Relaxed crystal structures

Rb3AlF6 (Fm-3m), relaxed in r2SCAN:
{"group": "Fm-3m", "cell": {"a": 8.866}, "sites": [["Al", "4a", 0, 0, 0], ["Rb", "4b", 0.5, 0.5, 0.5], ["Rb", "8c", 0.25, 0.25, 0.25], ["F", "24e", 0.2045, 0, 0]]}

RbAlF3 (Fm-3m), relaxed in r2SCAN:
{"group": "Fm-3m", "cell": {"a": 8.661}, "sites": [["Al", "4a", 0, 0, 0], ["Al", "4b", 0.5, 0.5, 0.5], ["Rb", "8c", 0.25, 0.25, 0.25], ["F", "24e", 0.2101, 0, 0]]}

AlF2 (Amm2), no spin, relaxed in r2SCAN:
{"group": "Amm2", "cell": {"a": 6.5, "b": 5.162, "c": 5.043}, "sites": [["Al", "2a", 0, 0, 0], ["Al", "2b", 0.5, 0, 0.2344], ["F", "4c", 0.2785, 0, 0.0012], ["F", "4d", 0, 0.25, 0.251]]}

LiIn2AlF6 (Fm-3m), relaxed in r2SCAN:
{"group": "Fm-3m", "cell": {"a": 8.119}, "sites": [["Al", "4a", 0, 0, 0], ["Li", "4b", 0.5, 0.5, 0.5], ["In", "8c", 0.25, 0.25, 0.25], ["F", "24e", 0.226, 0, 0]]}

Tl3Al2F9 (P-3m1), relaxed in r2SCAN:
{"group": "P-3m1", "cell": {"a": 5.67, "c": 7.533}, "sites": [["Tl", "1a", 0, 0, 0], ["Tl", "2d", "1/3", "2/3", 0.6223], ["Al", "2d", "1/3", "2/3", 0.1486], ["F", "3e", 0.5, 0, 0], ["F", "6i", 0.1842, 0.8158, 0.2756]]}

MgInAlF6 (F-43m), relaxed in r2SCAN:
{"group": "F-43m", "cell": {"a": 7.772}, "sites": [["Al", "4a", 0, 0, 0], ["Mg", "4b", 0.5, 0.5, 0.5], ["In", "4c", 0.25, 0.25, 0.25], ["F", "24f", 0.2363, 0, 0]]}

MgInAlF6 (Imma), no spin, relaxed in r2SCAN:
{"group": "Imma", "cell": {"a": 7.132, "b": 7.008, "c": 9.97}, "sites": [["Al", "4a", 0, 0, 0], ["Mg", "4c", 0.25, 0.25, 0.25], ["In", "4e", 0, 0.25, 0.5822], ["F", "4e", 0, 0.25, 0.9465], ["F", "4e", 0, 0.25, 0.3364], ["F", "16j", 0.1793, 0.0499, 0.1206]]}
